Relaxed structures from a DFT study of As on O's site in HfZrO4 (P-1)

They can include metastable forms and reference structures, such as a clean host or a free molecule. Learned potentials proposed many of the starting structures, and made any amorphous part.

A periodic cell (AsHf12O47Zr12, charge +2, net moment 1 μB), relaxed in HSE06:
72
Lattice="-6.0065 5.1987 -5.2178 -6.0416 -5.2094 -5.2139 -3.3502 0.0228 10.493" pbc="T T T"
O -8.499 -0.768 -7.089
Zr -10.284 0.155 -6.629
Hf -7.41 -2.397 -6.313
Hf -7.422 2.807 -6.309
O -9.13 1.72 -6.057
O -10.914 -1.257 -5.28
O -6.366 -3.88 -5.125
O -11.409 1.263 -5.052
O -6.267 1.252 -5.087
O -8.132 -1.693 -4.427
O -8.145 3.477 -4.399
Hf -9.833 -2.808 -4.09
Hf -4.848 -2.616 -4.149
Hf -4.749 2.348 -4.105
Hf -9.855 2.415 -4.098
Zr -6.991 -0.174 -3.669
Zr -12.044 -0.203 -3.61
O -8.679 0.9 -3.38
O -10.47 -1.336 -2.655
O -5.397 -1.27 -2.691
O -5.278 3.894 -2.727
O -5.643 -3.815 -2.512
O -5.838 1.387 -2.475
O -10.964 1.362 -2.409
O -12.81 -0.928 -1.756
O -7.675 -0.873 -1.766
O -2.535 -0.831 -1.777
O -7.598 4.355 -1.806
Zr -14.601 0.163 -1.479
Zr -9.35 0.248 -1.468
Zr -4.254 0.242 -1.49
Hf -6.457 2.833 -1.056
Hf -6.465 -2.371 -1.043
O -8.157 -3.498 -0.752
O -8.156 1.767 -0.768
O -3.107 1.802 -0.824
O -4.909 -1.257 -0.089
O -9.98 -1.27 -0.03
O -10.397 1.3 0.19
O -5.369 1.284 0.161
As -13.075 0.131 0.639
O -7.177 3.512 0.832
O -12.345 -1.69 0.942
O -7.194 -1.733 0.854
Hf -8.892 -2.87 1.139
Hf -8.869 2.454 1.136
Zr -0.912 -0.217 1.498
Zr -10.764 -0.199 1.644
Zr -6.027 -0.206 1.563
O -2.59 0.911 1.828
O -7.757 -4.332 1.911
O -7.763 0.87 1.869
O -4.45 -1.329 2.537
O -9.6 3.872 2.541
O -9.448 -1.417 2.628
O -10.131 -3.854 2.758
O -10.012 1.357 2.807
O -4.908 1.364 2.768
O -6.714 -0.836 3.529
Zr -3.327 0.23 3.727
Zr -8.393 0.272 3.819
Hf -5.543 -2.361 4.208
Hf -5.514 2.813 4.174
O -7.301 -3.425 4.527
O -7.258 1.775 4.513
O -9.262 3.868 5.143
O -9.162 -1.223 5.192
O -4.018 -1.238 5.159
O -4.463 1.296 5.371
O -6.324 -1.806 6.181
Zr -5.168 -0.185 6.795
O -6.901 0.876 7.062

A periodic cell (AsHf12O47Zr12, charge +1), relaxed in HSE06:
72
Lattice="-6.0065 5.1987 -5.2178 -6.0416 -5.2094 -5.2139 -3.3502 0.0228 10.493" pbc="T T T"
O -8.516 -0.744 -7.09
Zr -10.298 0.182 -6.655
Hf -7.416 -2.388 -6.329
Hf -7.4 2.793 -6.306
O -9.139 1.745 -6.067
O -10.912 -1.244 -5.289
O -6.412 -3.86 -5.132
O -6.268 1.262 -5.092
O -11.402 1.274 -5.043
O -8.133 -1.682 -4.429
O -8.134 3.481 -4.4
Hf -9.829 -2.798 -4.088
Hf -4.883 -2.625 -4.113
Hf -9.847 2.424 -4.102
Zr -6.977 -0.156 -3.676
Zr -12.04 -0.218 -3.616
O -8.678 0.906 -3.389
O -10.463 -1.327 -2.661
O -5.406 -1.263 -2.666
O -5.272 3.904 -2.724
O -5.735 -3.794 -2.469
O -5.824 1.394 -2.475
O -10.969 1.365 -2.401
O -12.84 -1 -1.823
O -7.68 -0.867 -1.772
O -2.52 -0.828 -1.755
O -7.598 4.354 -1.822
Zr -14.576 0.136 -1.474
Zr -9.353 0.249 -1.474
Zr -4.249 0.237 -1.486
Hf -6.448 2.842 -1.072
Hf -6.481 -2.357 -1.026
O -8.14 1.759 -0.777
O -3.122 1.823 -0.842
O -8.156 -3.498 -0.74
O -9.96 -1.273 -0.05
O -4.91 -1.248 -0.074
O -10.372 1.303 0.185
O -5.366 1.291 0.17
As -13.075 0.332 0.633
O -7.19 3.53 0.795
O -7.205 -1.722 0.868
O -12.221 -1.906 1.015
Hf -8.862 2.438 1.136
Hf -8.904 -2.88 1.154
Zr -0.882 -0.203 1.487
Zr -10.821 -0.236 1.586
Zr -6.023 -0.199 1.576
O -2.595 0.911 1.819
O -7.737 -4.316 1.927
O -7.744 0.881 1.873
O -4.446 -1.329 2.544
O -9.597 3.851 2.545
O -9.461 -1.427 2.621
O -10.122 -3.871 2.76
O -10.022 1.335 2.792
O -4.905 1.367 2.781
O -6.722 -0.844 3.528
Zr -3.32 0.234 3.724
Zr -8.429 0.26 3.809
Hf -5.535 -2.349 4.215
Hf -5.541 2.813 4.215
O -7.319 -3.397 4.545
O -7.274 1.753 4.501
O -9.239 3.868 5.149
O -9.178 -1.212 5.186
O -4.011 -1.25 5.157
O -4.439 1.258 5.37
O -6.329 -1.802 6.182
Hf -8.018 2.392 6.39
Zr -5.169 -0.199 6.801
O -6.932 0.798 7.056

A periodic cell (AsHf12O47Zr12, net moment 1 μB), relaxed in HSE06:
72
Lattice="-6.0065 5.1987 -5.2178 -6.0416 -5.2094 -5.2139 -3.3502 0.0228 10.493" pbc="T T T"
O -8.479 -0.785 -7.026
Zr -10.256 0.192 -6.685
Hf -7.402 -2.408 -6.339
Hf -7.36 2.814 -6.3
O -9.106 1.747 -6.062
O -10.911 -1.259 -5.295
O -6.435 -3.855 -5.122
O -11.39 1.267 -5.057
O -6.248 1.291 -5.088
O -8.117 -1.715 -4.402
O -8.112 3.483 -4.401
Hf -4.891 -2.615 -4.178
Hf -9.819 -2.811 -4.098
Hf -9.838 2.423 -4.118
Zr -6.976 -0.152 -3.68
Zr -12.03 -0.228 -3.635
O -8.678 0.901 -3.399
O -10.446 -1.341 -2.674
O -5.404 -1.283 -2.691
O -5.317 3.82 -2.68
O -5.817 -3.795 -2.454
O -5.82 1.356 -2.474
O -10.973 1.355 -2.433
O -7.667 -0.85 -1.762
O -2.522 -0.854 -1.781
O -7.606 4.348 -1.786
O -12.75 -0.896 -1.732
Zr -9.369 0.244 -1.481
Zr -4.248 0.217 -1.504
Zr -14.466 0.225 -1.399
Hf -6.446 2.818 -1.06
Hf -6.492 -2.373 -1.039
O -3.118 1.799 -0.853
O -8.18 -3.486 -0.759
O -8.171 1.762 -0.79
O -9.939 -1.285 -0.061
O -4.907 -1.257 -0.092
O -10.436 1.272 0.159
O -5.366 1.275 0.155
O -7.17 3.464 0.845
O -7.183 -1.765 0.896
O -12.121 -2.017 1.005
As -13.169 0.343 1.036
Hf -8.902 2.43 1.12
Hf -8.896 -2.899 1.159
Zr -0.862 -0.193 1.518
Zr -10.848 -0.274 1.577
Zr -6.029 -0.198 1.564
O -7.775 0.85 1.828
O -2.608 0.879 1.813
O -7.763 -4.404 1.855
O -4.457 -1.344 2.529
O -9.456 -1.434 2.614
O -9.573 3.847 2.556
O -10.103 -3.892 2.759
O -10.031 1.334 2.778
O -4.903 1.365 2.762
O -6.673 -0.733 3.534
Zr -3.334 0.207 3.723
Zr -8.432 0.27 3.782
Hf -5.624 -2.379 4.183
Hf -5.523 2.8 4.213
O -7.483 -3.185 4.259
O -7.303 1.812 4.452
O -4.024 -1.28 5.157
O -9.209 -1.17 5.167
O -9.196 3.916 5.158
O -4.425 1.223 5.356
O -6.346 -1.811 6.134
Hf -7.983 2.391 6.384
Zr -5.137 -0.224 6.797
O -6.929 0.77 7.029

A periodic cell (AsHf12O47Zr12, charge -1), relaxed in HSE06:
72
Lattice="-6.0065 5.1987 -5.2178 -6.0416 -5.2094 -5.2139 -3.3502 0.0228 10.493" pbc="T T T"
O -8.471 -0.792 -6.997
Zr -10.257 0.174 -6.702
Hf -7.383 -2.402 -6.337
Hf -7.361 2.824 -6.293
O -9.097 1.74 -6.04
O -10.916 -1.269 -5.275
O -6.423 -3.839 -5.129
O -6.227 1.313 -5.076
O -11.394 1.27 -5.048
O -8.104 -1.714 -4.39
O -8.102 3.494 -4.395
Hf -9.797 -2.814 -4.095
Hf -9.822 2.42 -4.123
Zr -6.954 -0.145 -3.676
Zr -12.029 -0.227 -3.64
O -8.664 0.902 -3.392
O -10.437 -1.343 -2.674
O -5.386 -1.297 -2.694
O -5.39 3.719 -2.602
O -5.827 1.308 -2.452
O -5.869 -3.795 -2.423
O -10.965 1.354 -2.44
O -2.53 -0.866 -1.8
O -7.659 -0.846 -1.755
O -7.613 4.347 -1.752
O -12.72 -0.858 -1.699
Zr -9.373 0.239 -1.479
Zr -4.246 0.219 -1.507
Zr -14.438 0.256 -1.378
Hf -6.489 -2.374 -1.036
Hf -6.453 2.793 -1.032
O -8.188 -3.464 -0.754
O -8.187 1.754 -0.779
O -3.105 1.795 -0.848
O -9.934 -1.275 -0.065
O -4.903 -1.255 -0.089
O -10.457 1.272 0.151
O -5.356 1.271 0.161
O -7.178 -1.765 0.912
O -7.175 3.449 0.876
O -12.044 -2.078 0.992
Hf -8.925 2.426 1.125
Hf -8.9 -2.885 1.168
As -13.255 0.359 1.178
Zr -0.795 -0.184 1.546
Zr -10.928 -0.276 1.563
Zr -6.026 -0.194 1.568
O -7.773 -4.418 1.838
O -7.772 0.857 1.822
O -2.585 0.879 1.819
O -4.459 -1.347 2.53
O -9.474 -1.41 2.6
O -9.576 3.855 2.555
O -10.097 -3.884 2.759
O -10.037 1.342 2.777
O -4.892 1.366 2.755
O -6.664 -0.7 3.53
Zr -3.314 0.205 3.721
Zr -8.44 0.287 3.772
O -7.506 -3.134 4.17
Hf -5.633 -2.373 4.167
Hf -5.508 2.797 4.208
O -7.305 1.842 4.436
O -9.212 -1.143 5.149
O -9.193 3.924 5.148
O -4.015 -1.285 5.154
O -4.406 1.21 5.346
O -6.348 -1.749 6.083
Hf -8.203 -2.575 6.29
Hf -7.951 2.441 6.385
Zr -5.125 -0.212 6.792
O -6.923 0.797 7.035

A periodic cell (AsHf12O47Zr12, charge +5), relaxed in DD-RSH-CAM:
72
Lattice="-6.0065 5.1987 -5.2178 -6.0416 -5.2094 -5.2139 -3.3502 0.0228 10.493" pbc="T T T"
O -8.566 -0.717 -7.152
Zr -10.327 0.107 -6.571
Hf -7.504 -2.318 -6.267
Hf -7.49 2.742 -6.318
O -9.129 1.728 -6.06
O -6.436 -3.8 -5.168
O -10.975 -1.247 -5.212
O -6.238 1.406 -5.07
O -11.368 1.277 -5.025
O -8.215 -1.597 -4.452
O -7.942 3.517 -4.468
Hf -4.908 -2.58 -4.189
Hf -9.854 -2.802 -4.057
Hf -9.81 2.458 -4.078
Hf -4.712 2.313 -4.004
Zr -12.025 -0.135 -3.611
Zr -7.003 -0.13 -3.628
O -8.658 0.969 -3.328
O -5.438 -1.298 -2.671
O -5.536 -3.887 -2.593
O -10.584 -1.342 -2.624
O -5.284 3.845 -2.617
O -10.962 1.367 -2.419
O -5.831 1.352 -2.421
O -7.719 -0.888 -1.789
O -2.532 -0.841 -1.797
O -7.604 4.334 -1.771
O -12.699 -0.697 -1.355
Zr -9.368 0.245 -1.448
Zr -4.252 0.221 -1.45
Hf -6.469 -2.344 -1.035
Hf -6.467 2.798 -0.989
O -3.147 1.821 -0.802
O -8.122 -3.521 -0.733
O -8.186 1.755 -0.691
O -4.886 -1.259 -0.069
O -9.981 -1.297 -0.011
O -10.481 1.237 0.204
O -5.372 1.282 0.202
As -13.014 -0.178 0.287
O -7.193 -1.7 0.812
O -12.287 -1.768 0.924
O -7.201 3.541 0.959
Hf -8.887 -2.808 1.07
Hf -8.875 2.442 1.164
Zr -6.027 -0.203 1.586
Zr -0.906 -0.143 1.623
Zr -10.754 -0.223 1.698
O -7.748 0.876 1.911
O -2.559 0.949 1.887
O -7.775 -4.289 1.956
O -9.464 -1.383 2.643
O -4.432 -1.335 2.554
O -9.6 3.903 2.634
O -10.248 -3.769 2.677
O -4.878 1.318 2.778
O -10.014 1.356 2.809
O -6.738 -0.886 3.541
Zr -8.839 -4.82 3.574
Zr -3.324 0.189 3.757
Zr -8.369 0.301 3.827
Hf -5.568 -2.402 4.211
Hf -5.461 2.697 4.198
O -7.254 1.807 4.522
O -7.389 -3.606 4.589
O -4.072 -1.294 5.195
O -9.215 -1.142 5.22
O -4.438 1.254 5.347
O -8.635 4.352 5.391
O -6.377 -1.867 6.152
Zr -5.237 -0.238 6.77
O -6.933 0.813 7.064

A periodic cell (AsHf12O47Zr12, charge +4, net moment 1 μB), relaxed in DD-RSH-CAM:
72
Lattice="-6.0065 5.1987 -5.2178 -6.0416 -5.2094 -5.2139 -3.3502 0.0228 10.493" pbc="T T T"
O -8.534 -0.734 -7.157
Zr -10.296 0.143 -6.576
Hf -7.475 -2.34 -6.275
Hf -7.411 2.814 -6.257
O -9.1 1.709 -6.016
O -10.947 -1.243 -5.237
O -6.374 -3.85 -5.144
O -11.399 1.264 -5.031
O -6.247 1.303 -5.049
O -8.191 -1.622 -4.446
O -8.118 3.5 -4.393
Hf -4.875 -2.596 -4.176
Hf -9.849 -2.804 -4.056
Hf -9.831 2.437 -4.083
Hf -4.745 2.363 -4.058
Zr -12.039 -0.127 -3.61
Zr -6.997 -0.145 -3.639
O -8.672 0.933 -3.32
O -5.428 -1.28 -2.689
O -5.278 3.895 -2.689
O -5.532 -3.849 -2.555
O -10.604 -1.335 -2.606
O -10.966 1.365 -2.403
O -5.826 1.385 -2.429
O -7.707 -0.892 -1.77
O -2.529 -0.833 -1.784
O -7.594 4.336 -1.779
Zr -4.251 0.236 -1.467
Zr -9.349 0.254 -1.442
O -12.765 -0.669 -1.331
Hf -6.465 -2.356 -1.041
Hf -6.456 2.817 -1.005
O -3.121 1.808 -0.789
O -8.129 -3.521 -0.719
O -8.157 1.766 -0.704
O -4.912 -1.256 -0.087
O -9.97 -1.287 0.006
O -10.416 1.275 0.209
O -5.361 1.286 0.199
As -12.895 0.005 0.304
O -7.181 -1.732 0.847
O -12.333 -1.691 0.909
O -7.168 3.522 0.958
Hf -8.871 -2.847 1.117
Hf -8.868 2.457 1.162
Zr -6.031 -0.2 1.578
Zr -0.908 -0.209 1.551
Zr -10.698 -0.204 1.707
O -7.773 0.855 1.897
O -2.552 0.949 1.874
O -7.797 -4.353 1.963
O -4.455 -1.327 2.547
O -9.619 3.905 2.562
O -10.209 -3.804 2.729
O -9.44 -1.407 2.658
O -4.878 1.338 2.787
O -10 1.375 2.838
O -6.719 -0.839 3.551
Zr -8.825 -4.928 3.677
Zr -3.307 0.206 3.74
Zr -8.37 0.295 3.845
Hf -5.546 -2.36 4.196
Hf -5.463 2.725 4.224
O -7.321 -3.506 4.526
O -7.261 1.826 4.504
O -4.046 -1.258 5.175
O -9.196 -1.193 5.211
O -9.195 3.982 5.181
O -4.447 1.283 5.367
O -6.352 -1.85 6.164
Zr -5.227 -0.215 6.779
O -6.92 0.863 7.061

A periodic cell (AsHf12O47Zr12, charge +3), relaxed in DD-RSH-CAM:
72
Lattice="-6.0065 5.1987 -5.2178 -6.0416 -5.2094 -5.2139 -3.3502 0.0228 10.493" pbc="T T T"
O -11.059 -1.087 -8.236
O -8.481 -0.841 -7.06
Zr -10.226 0.186 -6.558
Hf -7.404 -2.436 -6.314
Hf -7.415 2.828 -6.336
O -9.067 1.678 -5.99
O -10.971 -1.3 -5.333
O -6.372 -3.885 -5.103
O -6.254 1.224 -5.095
O -11.382 1.252 -5.042
O -8.17 -1.685 -4.442
O -8.169 3.506 -4.447
Hf -9.85 -2.82 -4.11
Hf -9.86 2.412 -4.085
Zr -7.038 -0.2 -3.685
Zr -12.078 -0.207 -3.614
O -8.667 0.929 -3.333
O -10.498 -1.346 -2.686
O -5.426 -1.229 -2.74
O -5.511 -3.789 -2.534
O -5.803 1.513 -2.476
O -10.966 1.344 -2.42
O -7.486 4.311 -1.861
O -7.7 -0.892 -1.786
O -2.569 -0.864 -1.821
O -12.782 -0.877 -1.707
Zr -9.396 0.214 -1.47
Zr -4.254 0.235 -1.513
Zr -14.521 0.22 -1.427
Hf -6.458 -2.371 -1.073
Hf -6.554 2.745 -0.942
O -8.125 -3.547 -0.752
O -3.085 1.737 -0.785
O -8.228 1.716 -0.705
O -4.915 -1.273 -0.121
O -10.01 -1.304 -0.036
O -10.511 1.245 0.206
O -5.382 1.256 0.163
O -7.193 -1.74 0.818
O -12.365 -1.58 0.857
O -7.228 3.477 0.885
Hf -8.878 -2.88 1.121
As -13.373 -0.122 1.08
Hf -8.951 2.43 1.168
Zr -1.005 -0.213 1.446
Zr -6.041 -0.225 1.557
Zr -10.793 -0.232 1.67
O -7.761 -4.353 1.901
O -7.768 0.869 1.876
O -2.593 0.916 1.852
O -4.451 -1.332 2.525
O -9.619 3.872 2.539
O -9.455 -1.402 2.596
O -10.1 -3.863 2.759
O -10.029 1.339 2.8
O -4.878 1.35 2.764
O -6.708 -0.82 3.496
Zr -3.319 0.207 3.735
Zr -8.39 0.244 3.784
Hf -5.504 2.805 4.125
Hf -5.595 -2.391 4.189
O -7.383 -3.325 4.424
O -7.239 1.749 4.514
O -4.015 -1.263 5.145
O -9.262 3.867 5.105
O -9.195 -1.232 5.167
O -4.446 1.287 5.355
O -6.317 -1.789 6.142
Hf -8.168 -2.571 6.271
Hf -8.107 2.278 6.324
Zr -5.135 -0.189 6.791
O -6.867 0.902 7.068

A periodic cell (AsHf12O47Zr12, charge +2, net moment 1 μB), relaxed in DD-RSH-CAM:
72
Lattice="-6.0065 5.1987 -5.2178 -6.0416 -5.2094 -5.2139 -3.3502 0.0228 10.493" pbc="T T T"
O -8.512 -0.782 -7.108
Zr -10.282 0.151 -6.621
Hf -7.411 -2.398 -6.312
Hf -7.424 2.807 -6.308
O -9.114 1.696 -6.035
O -10.924 -1.26 -5.287
O -6.359 -3.873 -5.117
O -6.255 1.251 -5.077
O -11.394 1.264 -5.041
O -8.146 -1.67 -4.45
O -8.161 3.499 -4.423
Hf -4.852 -2.606 -4.155
Hf -9.827 -2.808 -4.088
Hf -4.748 2.342 -4.1
Hf -9.852 2.416 -4.095
Zr -6.998 -0.173 -3.669
Zr -12.049 -0.204 -3.608
O -8.662 0.924 -3.353
O -10.485 -1.333 -2.661
O -5.413 -1.264 -2.7
O -5.297 3.894 -2.73
O -5.621 -3.81 -2.502
O -5.823 1.381 -2.466
O -10.95 1.358 -2.398
O -12.829 -0.955 -1.78
O -7.694 -0.895 -1.789
O -2.551 -0.856 -1.802
O -7.617 4.331 -1.833
Zr -14.597 0.158 -1.481
Zr -9.347 0.249 -1.463
Zr -4.248 0.241 -1.488
Hf -6.462 2.833 -1.059
Hf -6.47 -2.371 -1.045
O -3.089 1.778 -0.8
O -8.143 -3.52 -0.727
O -8.138 1.743 -0.744
O -4.92 -1.26 -0.098
O -9.998 -1.269 -0.032
O -10.382 1.303 0.201
O -5.354 1.285 0.17
As -13.077 0.12 0.626
O -7.208 -1.71 0.832
O -7.194 3.541 0.805
O -12.361 -1.671 0.921
Hf -8.888 -2.868 1.142
Hf -8.863 2.454 1.137
Zr -0.918 -0.22 1.495
Zr -10.76 -0.2 1.646
Zr -6.031 -0.205 1.56
O -7.741 -4.31 1.937
O -7.738 0.9 1.895
O -2.571 0.932 1.851
O -4.464 -1.325 2.527
O -9.61 3.874 2.536
O -9.459 -1.416 2.623
O -10.117 -3.861 2.764
O -10.003 1.349 2.813
O -4.89 1.361 2.777
O -6.728 -0.851 3.504
Zr -3.32 0.23 3.728
Zr -8.39 0.271 3.814
Hf -5.549 -2.356 4.204
Hf -5.518 2.809 4.171
O -7.29 -3.437 4.546
O -7.246 1.749 4.538
O -9.274 3.868 5.139
O -9.171 -1.224 5.186
O -4.028 -1.238 5.152
O -4.45 1.299 5.378
O -6.341 -1.77 6.15
Zr -5.168 -0.182 6.796
O -6.883 0.9 7.09

A periodic cell (AsHf12O47Zr12, charge +1), relaxed in DD-RSH-CAM:
72
Lattice="-6.0065 5.1987 -5.2178 -6.0416 -5.2094 -5.2139 -3.3502 0.0228 10.493" pbc="T T T"
O -8.534 -0.758 -7.113
Zr -10.297 0.177 -6.646
Hf -7.418 -2.388 -6.328
Hf -7.404 2.79 -6.302
O -9.124 1.718 -6.042
O -10.925 -1.248 -5.296
O -6.405 -3.848 -5.121
O -6.254 1.265 -5.082
O -11.39 1.273 -5.032
O -8.148 -1.656 -4.452
O -8.149 3.503 -4.422
Hf -9.823 -2.798 -4.085
Hf -4.889 -2.61 -4.116
Hf -9.846 2.424 -4.099
Zr -6.985 -0.151 -3.677
Zr -12.046 -0.219 -3.614
O -8.66 0.933 -3.361
O -10.479 -1.321 -2.668
O -5.422 -1.253 -2.676
O -5.288 3.908 -2.729
O -5.713 -3.79 -2.458
O -5.807 1.393 -2.465
O -10.956 1.363 -2.389
O -12.853 -1.019 -1.839
O -7.697 -0.887 -1.795
O -2.537 -0.857 -1.782
O -7.615 4.331 -1.846
Zr -14.575 0.125 -1.474
Zr -4.244 0.237 -1.484
Zr -9.349 0.25 -1.469
Hf -6.454 2.842 -1.073
Hf -6.487 -2.356 -1.028
O -8.123 1.736 -0.753
O -3.105 1.799 -0.818
O -8.141 -3.52 -0.716
O -9.973 -1.273 -0.055
O -4.922 -1.252 -0.084
O -10.358 1.301 0.194
O -5.351 1.292 0.18
As -13.074 0.353 0.614
O -7.216 -1.703 0.848
O -7.206 3.555 0.775
O -12.219 -1.909 0.993
Hf -8.857 2.434 1.136
Hf -8.9 -2.88 1.157
Zr -0.889 -0.205 1.486
Zr -10.821 -0.246 1.583
Zr -6.029 -0.197 1.572
O -2.576 0.935 1.844
O -7.724 0.906 1.895
O -7.725 -4.301 1.952
O -4.46 -1.323 2.534
O -9.607 3.851 2.542
O -9.475 -1.431 2.615
O -10.108 -3.883 2.769
O -10.015 1.326 2.798
O -4.886 1.362 2.79
O -6.737 -0.861 3.501
Zr -3.313 0.236 3.726
Zr -8.429 0.259 3.803
Hf -5.536 -2.338 4.209
Hf -5.546 2.807 4.217
O -7.265 1.728 4.518
O -7.309 -3.408 4.56
O -4.02 -1.252 5.15
O -9.254 3.871 5.145
O -9.19 -1.209 5.178
O -4.422 1.256 5.376
O -6.346 -1.765 6.146
Hf -8.009 2.391 6.394
Zr -5.171 -0.198 6.802
O -6.914 0.819 7.085

A periodic cell (AsHf12O47Zr12, net moment 1 μB), relaxed in DD-RSH-CAM:
72
Lattice="-6.0065 5.1987 -5.2178 -6.0416 -5.2094 -5.2139 -3.3502 0.0228 10.493" pbc="T T T"
O -8.496 -0.803 -7.049
Zr -10.255 0.186 -6.671
Hf -7.405 -2.405 -6.339
Hf -7.362 2.814 -6.3
O -9.093 1.72 -6.042
O -10.923 -1.262 -5.303
O -6.429 -3.841 -5.11
O -6.237 1.297 -5.078
O -11.376 1.267 -5.045
O -8.133 -1.69 -4.423
O -8.125 3.505 -4.424
Hf -4.899 -2.593 -4.182
Hf -9.815 -2.81 -4.095
Hf -9.836 2.423 -4.116
Zr -6.98 -0.152 -3.683
Zr -12.034 -0.229 -3.633
O -8.659 0.926 -3.374
O -10.462 -1.336 -2.682
O -5.418 -1.272 -2.699
O -5.333 3.827 -2.689
O -5.806 1.356 -2.464
O -5.795 -3.797 -2.442
O -10.96 1.352 -2.421
O -7.684 -0.869 -1.786
O -2.538 -0.88 -1.803
O -7.624 4.324 -1.811
O -12.767 -0.915 -1.746
Zr -9.363 0.246 -1.478
Zr -4.243 0.218 -1.503
Zr -14.465 0.226 -1.398
Hf -6.45 2.819 -1.061
Hf -6.497 -2.373 -1.044
O -8.154 1.739 -0.769
O -3.103 1.777 -0.83
O -8.165 -3.51 -0.736
O -9.952 -1.284 -0.068
O -4.918 -1.262 -0.103
O -10.418 1.266 0.169
O -5.353 1.277 0.166
O -7.184 3.489 0.824
O -7.193 -1.745 0.873
O -12.123 -2.012 0.985
As -13.17 0.345 1.025
Hf -8.897 2.426 1.119
Hf -8.891 -2.901 1.162
Zr -0.872 -0.191 1.516
Zr -10.834 -0.286 1.574
Zr -6.034 -0.197 1.561
O -7.754 0.876 1.85
O -2.593 0.901 1.837
O -7.748 -4.386 1.878
O -4.47 -1.339 2.517
O -9.592 3.84 2.546
O -9.465 -1.439 2.608
O -10.091 -3.9 2.767
O -10.021 1.323 2.784
O -4.887 1.36 2.771
O -6.687 -0.751 3.507
Zr -3.33 0.207 3.724
Zr -8.431 0.269 3.778
Hf -5.628 -2.371 4.18
Hf -5.527 2.795 4.213
O -7.48 -3.196 4.277
O -7.294 1.786 4.472
O -4.032 -1.284 5.149
O -9.22 -1.165 5.159
O -9.208 3.924 5.153
O -4.408 1.221 5.364
O -6.36 -1.778 6.107
Hf -7.979 2.387 6.389
Zr -5.139 -0.224 6.799
O -6.911 0.793 7.059

A periodic cell (AsHf12O47Zr12, charge -1), relaxed in DD-RSH-CAM:
72
Lattice="-6.0065 5.1987 -5.2178 -6.0416 -5.2094 -5.2139 -3.3502 0.0228 10.493" pbc="T T T"
O -8.482 -0.812 -7.014
Zr -10.249 0.17 -6.689
Hf -7.388 -2.402 -6.335
Hf -7.362 2.825 -6.292
O -9.084 1.717 -6.021
O -10.926 -1.273 -5.283
O -6.416 -3.825 -5.117
O -6.217 1.321 -5.065
O -11.38 1.27 -5.032
O -8.117 -1.694 -4.408
O -8.115 3.513 -4.419
Hf -9.795 -2.813 -4.093
Hf -9.821 2.421 -4.121
Zr -6.959 -0.142 -3.675
Zr -12.032 -0.23 -3.637
O -8.647 0.926 -3.369
O -10.452 -1.339 -2.682
O -5.399 -1.294 -2.707
O -5.41 3.721 -2.614
O -5.864 -3.81 -2.404
O -5.816 1.301 -2.443
O -10.953 1.351 -2.429
O -7.674 -0.866 -1.778
O -2.547 -0.89 -1.821
O -7.635 4.324 -1.777
O -12.736 -0.873 -1.71
Zr -9.367 0.241 -1.476
Zr -4.244 0.217 -1.505
Zr -14.433 0.264 -1.373
Hf -6.492 -2.378 -1.041
Hf -6.456 2.793 -1.037
O -8.168 1.73 -0.759
O -3.093 1.773 -0.825
O -8.175 -3.487 -0.733
O -9.943 -1.275 -0.074
O -4.913 -1.26 -0.101
O -10.436 1.267 0.159
O -5.345 1.273 0.17
O -7.189 -1.748 0.891
O -7.188 3.473 0.854
O -12.046 -2.069 0.975
Hf -8.922 2.423 1.125
Hf -8.893 -2.89 1.172
As -13.262 0.366 1.174
Zr -0.807 -0.181 1.548
Zr -10.907 -0.287 1.557
Zr -6.03 -0.194 1.563
O -7.752 0.881 1.842
O -2.574 0.897 1.84
O -7.758 -4.403 1.86
O -4.472 -1.342 2.519
O -9.595 3.847 2.546
O -9.478 -1.417 2.595
O -10.084 -3.892 2.769
O -10.024 1.331 2.784
O -4.878 1.362 2.764
O -6.676 -0.715 3.504
Zr -3.312 0.206 3.723
Zr -8.438 0.289 3.769
O -7.509 -3.131 4.181
Hf -5.633 -2.366 4.161
Hf -5.51 2.795 4.205
O -7.296 1.82 4.455
O -4.024 -1.289 5.146
O -9.224 -1.136 5.142
O -9.204 3.94 5.145
O -4.394 1.209 5.356
O -6.362 -1.713 6.054
Hf -8.204 -2.558 6.278
Hf -7.949 2.439 6.39
Zr -5.125 -0.212 6.796
O -6.905 0.82 7.064
